Relaxed structures: In0.3125Al0.6875N/Al0.75Ga0.25N on Al0.125Ga0.875N(10−10)

Each layer is strained to the substrate's lattice, and an alloy is one quasirandom cell.

Bulk In0.3125Al0.6875N, strained in its (10-10) plane (11 Al, 5 In and 16 N atoms), relaxed in r2SCAN+rVV10:
32
Lattice="10.31 0 0 0 6.344 0 0 -3.172 5.6713" pbc="T T T"
N 5.997 4.644 0.847
Al 8.968 1.607 0.937
N 5.771 1.746 0.864
In 3.892 4.706 0.931
Al 8.958 4.722 0.943
Al 3.899 1.621 0.964
N 0.518 1.714 0.983
N 0.54 4.622 1.001
In 1.25 0.011 1.929
In 6.451 0.044 1.909
N 8.565 -0.001 1.895
Al 1.2 3.151 1.905
Al 6.477 3.172 1.876
N 8.346 3.153 1.898
N 3.418 0.12 1.996
N 3.129 3.039 1.996
N 0.458 3.189 3.596
Al 3.941 3.161 3.742
N 5.862 3.179 3.738
N 0.427 -0.028 3.804
Al 3.967 0.006 3.802
Al 8.917 -0.014 3.798
Al 8.904 3.177 3.752
N 5.835 0.014 3.928
N 3.361 1.593 4.571
In 1.308 -1.62 4.735
N 3.453 -1.6 4.739
Al 6.415 -1.575 4.747
In 1.236 1.611 4.714
Al 6.483 1.595 4.718
N 8.379 1.595 4.729
N 8.325 -1.602 4.753

Bulk Al0.75Ga0.25N, strained in its (10-10) plane (12 Al, 4 Ga and 16 N atoms), relaxed in r2SCAN+rVV10:
32
Lattice="10.31 0 0 0 6.344 0 0 -3.172 5.3425" pbc="T T T"
N 0.7 1.588 0.907
Al 3.859 1.585 0.892
N 5.798 1.585 0.902
Ga 9.022 1.587 0.899
N 0.71 4.756 0.909
Al 3.849 4.759 0.894
N 5.776 4.76 0.939
Ga 9.035 4.755 0.904
N 3.214 0.003 1.729
Al 1.297 0.001 1.78
Al 6.426 0 1.773
N 8.345 -0.002 1.804
Al 1.307 3.171 1.782
N 3.235 3.17 1.766
Al 6.412 3.173 1.779
N 8.334 3.173 1.807
N 0.654 -0.003 3.573
Ga 3.859 -0.003 3.569
N 5.831 -0.035 3.56
Al 9.026 -0.007 3.563
N 0.648 3.175 3.569
Al 3.852 3.175 3.564
N 5.772 3.209 3.559
Al 9.028 3.178 3.561
Al 1.283 -1.589 4.445
N 8.371 -1.589 4.4
Al 1.281 1.589 4.442
Ga 6.446 1.593 4.446
N 8.43 1.588 4.399
N 3.202 -1.622 4.458
Al 6.439 -1.592 4.45
N 3.207 1.622 4.454

A superlattice of the two layers (46 Al, 8 Ga, 10 In and 64 N atoms), relaxed in r2SCAN:
128
Lattice="10.31 0 0 0 6.344 0 0 0 22.0275" pbc="T T T"
N 0.575 1.73 0.819
N 0.619 4.613 0.824
N 5.735 1.759 0.896
N 5.945 4.626 0.929
In 3.84 4.712 0.939
Al 3.846 1.624 1.011
Al 9.014 1.616 0.972
Al 9.026 4.716 0.98
In 1.256 0.016 1.825
Al 1.22 3.154 1.83
In 6.463 0.048 1.908
Al 6.479 3.161 1.914
N 8.366 3.155 1.914
N 8.598 6.343 1.903
N 3.412 0.118 2.039
N 3.128 3.049 2.042
N 0.472 3.188 3.533
N 0.465 6.321 3.733
Al 3.986 0.006 3.824
Al 3.962 3.162 3.767
N 5.885 3.172 3.766
Al 8.926 3.176 3.754
Al 8.948 6.331 3.796
N 5.861 0.013 3.937
N 3.389 1.595 4.604
In 1.263 1.614 4.677
Al 6.505 1.591 4.732
N 8.408 1.593 4.727
In 1.328 4.725 4.693
N 8.356 4.743 4.743
Al 6.442 4.766 4.75
N 3.471 4.744 4.756
N 6.016 1.476 6.529
N 5.799 4.904 6.538
In 3.906 1.541 6.639
Al 8.994 1.549 6.597
Al 3.922 4.789 6.64
Al 8.999 4.776 6.584
N 0.55 4.879 6.628
N 0.579 1.454 6.658
N 8.605 3.171 7.543
Al 6.504 6.338 7.531
N 8.377 6.322 7.531
In 1.259 3.188 7.627
In 6.482 3.213 7.6
Al 1.229 6.315 7.565
N 3.431 3.311 7.695
N 3.15 6.193 7.678
N 0.494 6.334 9.268
Al 8.943 3.167 9.434
Al 3.961 6.311 9.415
N 5.872 6.34 9.371
Al 8.932 6.334 9.365
N 0.463 3.168 9.542
Al 3.986 3.192 9.495
N 5.853 3.172 9.623
N 3.464 1.568 10.333
N 8.342 1.563 10.307
N 8.342 4.77 10.31
In 1.322 1.529 10.433
Al 6.433 1.555 10.388
In 1.323 4.802 10.443
N 3.461 4.767 10.386
Al 6.436 4.785 10.393
Al 3.908 1.58 12.188
N 5.824 1.568 12.21
Ga 8.972 1.582 12.198
Al 3.912 4.761 12.21
N 5.827 4.776 12.208
Ga 8.971 4.758 12.199
N 0.628 1.576 12.43
N 0.624 4.765 12.434
N 3.205 0.001 13.025
N 3.232 3.169 13.064
Al 6.413 3.176 13.085
N 8.316 3.17 13.129
Al 6.432 6.341 13.101
N 8.328 6.343 13.136
Al 1.283 3.171 13.196
Al 1.275 6.342 13.215
Al 3.836 3.176 14.883
N 5.756 3.212 14.871
Al 9.011 3.179 14.899
Ga 3.845 6.342 14.889
N 5.814 6.307 14.882
Al 9.011 6.336 14.906
N 0.632 3.176 14.97
N 0.637 6.34 14.984
N 8.41 1.588 15.747
Al 1.26 1.588 15.814
N 3.192 1.622 15.772
Ga 6.43 1.593 15.773
N 3.187 4.723 15.787
Al 1.263 4.756 15.822
Al 6.42 4.754 15.784
N 8.35 4.755 15.751
N 0.683 1.58 17.606
Al 3.832 1.588 17.555
N 5.758 1.586 17.612
Ga 9.009 1.583 17.607
N 0.679 4.766 17.615
Al 3.837 4.763 17.573
N 5.776 4.765 17.581
Ga 8.999 4.762 17.608
N 3.216 0.018 18.442
N 3.192 3.163 18.391
Al 6.4 3.174 18.446
Al 1.28 0.006 18.481
Al 6.385 0.006 18.482
N 8.308 0.003 18.536
Al 1.272 3.169 18.452
N 8.315 3.17 18.519
Al 3.82 0.026 20.248
N 5.805 3.146 20.225
N 0.612 3.154 20.208
Ga 3.831 3.152 20.233
N 0.612 0.019 20.261
N 5.751 0.043 20.284
Al 8.997 0.017 20.306
Al 9 3.156 20.288
N 3.103 4.795 20.989
Al 1.242 1.611 21.116
Al 1.199 4.736 21.076
Ga 6.483 4.746 21.122
N 3.173 1.553 21.223
Al 6.41 1.618 21.162
N 8.342 1.589 21.2
N 8.456 4.755 21.179
